Relaxed structures from a DFT study of these cases:
- a 2-atom Al cluster on Ru(0001), with a full layer of H in fcc hollows
- a single Al adatom on Ru(0001), with a full layer of H in fcc hollows
- a 3-atom Al cluster on Ru(0001), with a full layer of H in fcc hollows
- a 4-atom Al cluster on Ru(0001), with a full layer of H in fcc hollows
- a 5-atom Al cluster on Ru(0001), with a full layer of H in fcc hollows
- a 6-atom Al cluster on Ru(0001), with a full layer of H in fcc hollows

They can include metastable forms and reference structures, such as a clean host or a free molecule. Learned potentials proposed many of the starting structures, and made any amorphous part.

A slab (Al6H16Ru64), relaxed in r2SCAN+rVV10 with the first 32 atoms held:
86
Lattice="10.788 0 0 -5.394 9.3427 0 0 0 25.9" pbc="T T F"
Ru -0.002 1.559 2
Ru 2.695 1.559 2
Ru 5.392 1.559 2
Ru 8.089 1.559 2
Ru -1.35 3.894 2
Ru 1.347 3.894 2
Ru 4.044 3.894 2
Ru 6.741 3.894 2
Ru -2.699 6.23 2
Ru -0.002 6.23 2
Ru 2.695 6.23 2
Ru 5.392 6.23 2
Ru -4.047 8.566 2
Ru -1.35 8.566 2
Ru 1.347 8.566 2
Ru 4.044 8.566 2
Ru 1.347 0.78 4.126
Ru 4.044 0.78 4.126
Ru 6.741 0.78 4.126
Ru 9.438 0.78 4.126
Ru -0.002 3.116 4.126
Ru 2.695 3.116 4.126
Ru 5.392 3.116 4.126
Ru 8.089 3.116 4.126
Ru -1.35 5.452 4.126
Ru 1.347 5.452 4.126
Ru 4.044 5.452 4.126
Ru 6.741 5.452 4.126
Ru -2.699 7.787 4.126
Ru -0.002 7.787 4.126
Ru 2.695 7.787 4.126
Ru 5.392 7.787 4.126
Ru 0.003 1.564 6.23
Ru 2.706 1.561 6.234
Ru 5.39 1.556 6.217
Ru 8.091 1.572 6.223
Ru -1.363 3.9 6.229
Ru 1.356 3.893 6.217
Ru 4.038 3.877 6.227
Ru 6.754 3.891 6.233
Ru -2.704 6.233 6.2
Ru 2.693 6.232 6.196
Ru 5.391 6.24 6.229
Ru -4.044 8.567 6.229
Ru -1.344 8.576 6.239
Ru 1.347 8.559 6.229
Ru 4.036 8.563 6.219
Ru -0.001 6.226 6.262
Ru 1.312 0.796 8.318
Ru 6.776 0.767 8.345
Ru 9.485 0.799 8.281
Ru 0.005 3.1 8.307
Ru 5.407 3.086 8.329
Ru -1.366 5.472 8.348
Ru 1.361 5.458 8.338
Ru 3.996 5.463 8.305
Ru -2.681 7.761 8.312
Ru -0.005 7.763 8.31
Ru 6.772 5.479 8.353
Ru 2.679 7.763 8.363
Ru 5.363 7.838 8.441
Ru 4.072 0.731 8.486
Ru 2.689 3.127 8.504
Ru 8.11 3.134 8.528
H 5.38 4.678 9.202
H 0.002 4.762 9.336
H -2.763 9.297 9.312
H 0.103 0.012 9.411
H 1.314 2.333 9.384
H -1.303 2.357 9.385
H 1.423 6.927 9.416
H -1.382 6.991 9.409
H -4.033 7.144 9.412
H 1.996 8.988 9.521
H 7.58 1.723 9.569
H 3.319 1.984 9.611
H 2.185 4.337 9.632
H 4.002 7.949 9.593
H -2.151 4.316 9.663
H 4.293 0.241 10.066
Al 5.619 1.445 10.365
Al 5.133 6.419 10.398
Al 3.988 3.889 10.471
Al 6.82 4.016 10.486
Al 5.455 2.795 12.488
Al 5.375 5.237 12.601

A slab (Al6H16Ru64), relaxed in r2SCAN+rVV10 with the first 32 atoms held:
86
Lattice="10.788 0 0 -5.394 9.3427 0 0 0 25.9" pbc="T T F"
Ru -0.002 1.559 2
Ru 2.695 1.559 2
Ru 5.392 1.559 2
Ru 8.089 1.559 2
Ru -1.35 3.894 2
Ru 1.347 3.894 2
Ru 4.044 3.894 2
Ru 6.741 3.894 2
Ru -2.699 6.23 2
Ru -0.002 6.23 2
Ru 2.695 6.23 2
Ru 5.392 6.23 2
Ru -4.047 8.566 2
Ru -1.35 8.566 2
Ru 1.347 8.566 2
Ru 4.044 8.566 2
Ru 1.347 0.78 4.126
Ru 4.044 0.78 4.126
Ru 6.741 0.78 4.126
Ru 9.438 0.78 4.126
Ru -0.002 3.116 4.126
Ru 2.695 3.116 4.126
Ru 5.392 3.116 4.126
Ru 8.089 3.116 4.126
Ru -1.35 5.452 4.126
Ru 1.347 5.452 4.126
Ru 4.044 5.452 4.126
Ru 6.741 5.452 4.126
Ru -2.699 7.787 4.126
Ru -0.002 7.787 4.126
Ru 2.695 7.787 4.126
Ru 5.392 7.787 4.126
Ru -0.013 1.575 6.203
Ru 2.709 1.57 6.215
Ru 5.388 1.563 6.22
Ru 8.097 1.557 6.213
Ru -1.345 3.904 6.233
Ru 1.345 3.893 6.247
Ru 6.749 3.896 6.235
Ru -2.693 6.224 6.219
Ru -0.001 6.223 6.23
Ru 2.693 6.227 6.247
Ru 5.383 6.225 6.21
Ru -4.051 8.544 6.189
Ru -1.351 8.569 6.215
Ru 1.354 8.571 6.217
Ru 4.046 8.568 6.233
Ru 4.038 3.905 6.25
Ru 1.344 0.77 8.24
Ru 4.077 0.804 8.328
Ru 6.729 0.829 8.339
Ru 9.419 0.813 8.326
Ru 5.39 3.1 8.348
Ru 6.75 5.473 8.334
Ru -2.709 7.761 8.345
Ru -0.018 7.803 8.307
Ru -0.019 3.06 8.433
Ru 8.09 3.083 8.357
Ru 4.047 5.438 8.354
Ru -1.374 5.497 8.372
Ru 1.304 5.471 8.438
Ru 2.699 7.816 8.423
Ru 5.396 7.764 8.414
Ru 2.73 3.086 8.491
H 2.699 0.027 9.265
H 2.639 6.271 9.331
H 1.337 3.865 9.378
H -1.236 4.029 9.355
H 5.493 6.17 9.38
H 5.271 9.249 9.365
H 4.067 7.461 9.511
H -0.774 8.847 9.477
H 3.003 9.224 9.488
H -0.756 2 9.622
H 3.565 2.04 9.607
H 3.555 4.199 9.552
H 6.537 0.942 10.101
H 8.031 2.81 10.066
H 5.377 3.024 10.129
H 1.251 5.433 10.155
Al 6.772 3.997 10.329
Al 1.336 1.997 10.391
Al -0.199 6.414 10.428
Al 1.251 8.554 10.351
Al -2.826 6.282 10.492
Al -4.05 8.636 10.485

A slab (Al6H16Ru64), relaxed in RPBE with the first 32 atoms held:
86
Lattice="10.788 0 0 -5.394 9.3427 0 0 0 25.9" pbc="T T F"
Ru -0.002 1.559 2
Ru 2.695 1.559 2
Ru 5.392 1.559 2
Ru 8.089 1.559 2
Ru -1.35 3.894 2
Ru 1.347 3.894 2
Ru 4.044 3.894 2
Ru 6.741 3.894 2
Ru -2.699 6.23 2
Ru -0.002 6.23 2
Ru 2.695 6.23 2
Ru 5.392 6.23 2
Ru -4.047 8.566 2
Ru -1.35 8.566 2
Ru 1.347 8.566 2
Ru 4.044 8.566 2
Ru 1.347 0.78 4.126
Ru 4.044 0.78 4.126
Ru 6.741 0.78 4.126
Ru 9.438 0.78 4.126
Ru -0.002 3.116 4.126
Ru 2.695 3.116 4.126
Ru 5.392 3.116 4.126
Ru 8.089 3.116 4.126
Ru -1.35 5.452 4.126
Ru 1.347 5.452 4.126
Ru 4.044 5.452 4.126
Ru 6.741 5.452 4.126
Ru -2.699 7.787 4.126
Ru -0.002 7.787 4.126
Ru 2.695 7.787 4.126
Ru 5.392 7.787 4.126
Ru -1.361 3.894 6.249
Ru -2.708 6.232 6.249
Ru -0.001 6.235 6.239
Ru -0.02 1.541 6.27
Ru 2.712 1.544 6.259
Ru 5.388 1.561 6.287
Ru 8.094 1.55 6.286
Ru 1.343 3.915 6.265
Ru 4.057 3.885 6.257
Ru 6.733 3.9 6.275
Ru 2.691 6.238 6.272
Ru 5.393 6.232 6.261
Ru -4.05 8.552 6.261
Ru -1.354 8.572 6.269
Ru 1.356 8.563 6.271
Ru 4.046 8.564 6.3
H 1.296 2.315 7.508
Ru 6.767 0.766 8.397
Ru 8.115 3.12 8.396
Ru 4.055 5.444 8.387
Ru -1.354 5.459 8.387
Ru 1.296 5.482 8.415
Ru -2.677 7.767 8.395
Ru 0.003 7.766 8.412
Ru 1.361 0.743 8.524
Ru 2.722 3.094 8.472
Ru -0.039 3.155 8.54
Ru 6.74 5.436 8.535
Ru 5.385 7.758 8.51
Ru 4.055 0.778 8.574
Ru 9.424 0.813 8.597
Ru 5.393 3.11 8.562
Ru 2.668 7.77 8.651
H 2.702 4.684 9.328
H 6.788 2.344 9.46
H -2.652 4.726 9.486
H -0.135 4.758 9.526
H -1.342 6.992 9.47
H -3.937 7.06 9.534
H -2.624 9.186 9.547
H -0.082 9.257 9.502
H 8.109 0.034 9.575
H 9.242 2.304 9.616
H -5.296 9.214 9.573
H 4.8 1.897 9.754
H 6.106 4.331 9.767
H 1.312 7.662 9.751
H 4.117 7.76 9.77
Al 5.341 6.23 10.6
Al 2.747 1.541 10.676
Al 0.063 1.576 10.657
Al 4.169 3.803 10.705
Al 1.292 3.926 10.696
Al 2.585 6.254 10.676

A slab (Al6H16Ru64), relaxed in PBEsol with the first 32 atoms held:
86
Lattice="10.788 0 0 -5.394 9.3427 0 0 0 25.9" pbc="T T F"
Ru -0.002 1.559 2
Ru 2.695 1.559 2
Ru 5.392 1.559 2
Ru 8.089 1.559 2
Ru -1.35 3.894 2
Ru 1.347 3.894 2
Ru 4.044 3.894 2
Ru 6.741 3.894 2
Ru -2.699 6.23 2
Ru -0.002 6.23 2
Ru 2.695 6.23 2
Ru 5.392 6.23 2
Ru -4.047 8.566 2
Ru -1.35 8.566 2
Ru 1.347 8.566 2
Ru 4.044 8.566 2
Ru 1.347 0.78 4.126
Ru 4.044 0.78 4.126
Ru 6.741 0.78 4.126
Ru 9.438 0.78 4.126
Ru -0.002 3.116 4.126
Ru 2.695 3.116 4.126
Ru 5.392 3.116 4.126
Ru 8.089 3.116 4.126
Ru -1.35 5.452 4.126
Ru 1.347 5.452 4.126
Ru 4.044 5.452 4.126
Ru 6.741 5.452 4.126
Ru -2.699 7.787 4.126
Ru -0.002 7.787 4.126
Ru 2.695 7.787 4.126
Ru 5.392 7.787 4.126
Ru -0.021 1.54 6.22
Ru 2.714 1.542 6.207
Ru 5.391 1.559 6.23
Ru 8.093 1.551 6.233
Ru -1.363 3.896 6.199
Ru 1.342 3.919 6.215
Ru 4.058 3.885 6.206
Ru 6.734 3.899 6.22
Ru -2.709 6.232 6.198
Ru -0.003 6.236 6.19
Ru 2.689 6.237 6.221
Ru 5.394 6.233 6.205
Ru -4.049 8.55 6.21
Ru -1.353 8.572 6.215
Ru 1.355 8.565 6.222
Ru 4.048 8.565 6.245
H 1.304 2.32 7.416
Ru 6.767 0.771 8.311
Ru 8.113 3.122 8.303
Ru 4.056 5.444 8.288
Ru -1.356 5.463 8.292
Ru 1.285 5.486 8.322
Ru -2.67 7.764 8.299
Ru 0 7.763 8.317
Ru 1.367 0.737 8.407
Ru 4.054 0.78 8.437
Ru 2.723 3.092 8.364
Ru 5.394 3.109 8.423
Ru -0.045 3.159 8.413
Ru 6.738 5.438 8.406
Ru 5.389 7.753 8.395
Ru 9.426 0.815 8.459
Ru 2.671 7.773 8.49
H 2.697 4.683 9.177
H 6.786 2.343 9.342
H 8.112 0.03 9.428
H -2.662 4.721 9.365
H -0.139 4.758 9.401
H -1.344 6.995 9.366
H -3.936 7.058 9.398
H -5.303 9.213 9.428
H -2.626 9.188 9.411
H -0.072 9.266 9.37
H 9.254 2.314 9.473
H 4.832 1.879 9.601
H 6.134 4.297 9.611
H 1.309 7.701 9.597
H 4.102 7.807 9.613
Al 5.326 6.225 10.424
Al 0.092 1.593 10.468
Al 2.756 1.556 10.495
Al 4.169 3.812 10.514
Al 1.31 3.924 10.524
Al 2.588 6.262 10.487

A slab (Al6H16Ru64), relaxed in RPBE with the first 32 atoms held:
86
Lattice="10.788 0 0 -5.394 9.3427 0 0 0 25.9" pbc="T T F"
Ru -0.002 1.559 2
Ru 2.695 1.559 2
Ru 5.392 1.559 2
Ru 8.089 1.559 2
Ru -1.35 3.894 2
Ru 1.347 3.894 2
Ru 4.044 3.894 2
Ru 6.741 3.894 2
Ru -2.699 6.23 2
Ru -0.002 6.23 2
Ru 2.695 6.23 2
Ru 5.392 6.23 2
Ru -4.047 8.566 2
Ru -1.35 8.566 2
Ru 1.347 8.566 2
Ru 4.044 8.566 2
Ru 1.347 0.78 4.126
Ru 4.044 0.78 4.126
Ru 6.741 0.78 4.126
Ru 9.438 0.78 4.126
Ru -0.002 3.116 4.126
Ru 2.695 3.116 4.126
Ru 5.392 3.116 4.126
Ru 8.089 3.116 4.126
Ru -1.35 5.452 4.126
Ru 1.347 5.452 4.126
Ru 4.044 5.452 4.126
Ru 6.741 5.452 4.126
Ru -2.699 7.787 4.126
Ru -0.002 7.787 4.126
Ru 2.695 7.787 4.126
Ru 5.392 7.787 4.126
Ru 6.737 3.898 6.245
Ru 4.042 8.566 6.241
Ru 2.695 1.55 6.272
Ru 0.006 1.553 6.272
Ru 5.392 1.553 6.272
Ru 8.1 1.564 6.296
Ru -1.356 3.906 6.274
Ru 1.345 3.893 6.284
Ru 4.047 3.892 6.27
Ru -2.689 6.221 6.284
Ru -0.011 6.232 6.28
Ru 2.695 6.235 6.266
Ru 5.385 6.225 6.277
Ru -4.043 8.581 6.277
Ru -1.348 8.567 6.256
Ru 1.348 8.564 6.287
Ru 6.778 0.808 8.406
Ru 9.431 0.76 8.431
Ru 0.008 3.125 8.4
Ru 2.676 3.128 8.401
Ru 5.406 3.108 8.406
Ru 8.07 3.122 8.431
Ru 1.343 5.418 8.39
Ru 6.732 5.404 8.445
Ru -2.689 7.793 8.41
Ru 2.716 7.798 8.434
Ru 5.352 7.822 8.405
Ru 4.037 0.791 8.507
Ru 0 7.773 8.505
Ru 3.994 5.443 8.562
Ru 1.328 0.789 8.65
Ru -1.366 5.434 8.671
H 6.729 7.015 9.328
H 9.363 2.295 9.444
H 5.48 0.06 9.506
H 4.121 2.338 9.477
H 1.344 2.382 9.511
H 6.74 2.37 9.502
H 0.018 4.648 9.518
H 2.719 4.59 9.516
H 1.36 7.184 9.499
H 2.733 9.321 9.511
H 5.248 4.538 9.556
H 3.323 6.59 9.726
H 0.032 0.707 9.789
H 2.757 0.81 9.775
H -2.097 4.362 9.807
H -0.597 6.654 9.78
Al -1.33 8.563 10.514
Al 5.133 6.301 10.554
Al -2.764 6.104 10.667
Al -4.183 8.635 10.656
Al -2.441 7.97 12.707
Al 6.185 6.72 12.834

A slab (Al6H16Ru64), relaxed in PBEsol with the first 32 atoms held:
86
Lattice="10.788 0 0 -5.394 9.3427 0 0 0 25.9" pbc="T T F"
Ru -0.002 1.559 2
Ru 2.695 1.559 2
Ru 5.392 1.559 2
Ru 8.089 1.559 2
Ru -1.35 3.894 2
Ru 1.347 3.894 2
Ru 4.044 3.894 2
Ru 6.741 3.894 2
Ru -2.699 6.23 2
Ru -0.002 6.23 2
Ru 2.695 6.23 2
Ru 5.392 6.23 2
Ru -4.047 8.566 2
Ru -1.35 8.566 2
Ru 1.347 8.566 2
Ru 4.044 8.566 2
Ru 1.347 0.78 4.126
Ru 4.044 0.78 4.126
Ru 6.741 0.78 4.126
Ru 9.438 0.78 4.126
Ru -0.002 3.116 4.126
Ru 2.695 3.116 4.126
Ru 5.392 3.116 4.126
Ru 8.089 3.116 4.126
Ru -1.35 5.452 4.126
Ru 1.347 5.452 4.126
Ru 4.044 5.452 4.126
Ru 6.741 5.452 4.126
Ru -2.699 7.787 4.126
Ru -0.002 7.787 4.126
Ru 2.695 7.787 4.126
Ru 5.392 7.787 4.126
Ru 0.003 1.554 6.221
Ru 2.696 1.552 6.22
Ru 5.394 1.553 6.217
Ru 8.101 1.564 6.231
Ru -1.357 3.903 6.223
Ru 1.346 3.893 6.227
Ru 4.046 3.888 6.217
Ru 6.737 3.896 6.195
Ru -2.692 6.22 6.227
Ru -0.008 6.231 6.228
Ru 2.691 6.236 6.216
Ru 5.386 6.225 6.224
Ru -4.043 8.58 6.219
Ru -1.347 8.568 6.202
Ru 1.349 8.565 6.229
Ru 4.039 8.567 6.19
Ru 6.785 0.81 8.305
Ru 9.427 0.759 8.329
Ru 0.01 3.126 8.305
Ru 2.677 3.132 8.308
Ru 5.408 3.102 8.308
Ru 8.066 3.118 8.328
Ru 1.347 5.415 8.303
Ru 6.727 5.403 8.344
Ru -2.689 7.793 8.304
Ru 2.717 7.801 8.334
Ru 5.352 7.822 8.3
Ru 4.04 0.789 8.383
Ru 3.997 5.442 8.407
Ru -0.002 7.776 8.381
Ru 1.332 0.787 8.476
Ru -1.366 5.438 8.489
H 6.722 7.014 9.188
H 9.375 2.303 9.322
H 5.488 0.059 9.36
H 4.104 2.34 9.354
H 1.342 2.373 9.373
H 6.741 2.362 9.389
H 0.009 4.65 9.378
H 2.712 4.598 9.387
H 5.28 4.555 9.404
H 1.355 7.154 9.362
H 2.727 9.324 9.397
H 0.01 0.715 9.602
H 2.743 0.826 9.613
H -2.115 4.34 9.609
H -0.596 6.634 9.615
H 3.272 6.569 9.566
Al 5.116 6.323 10.385
Al -1.326 8.567 10.359
Al -2.748 6.121 10.483
Al -4.167 8.635 10.473
Al -2.456 7.959 12.51
Al 6.209 6.727 12.621
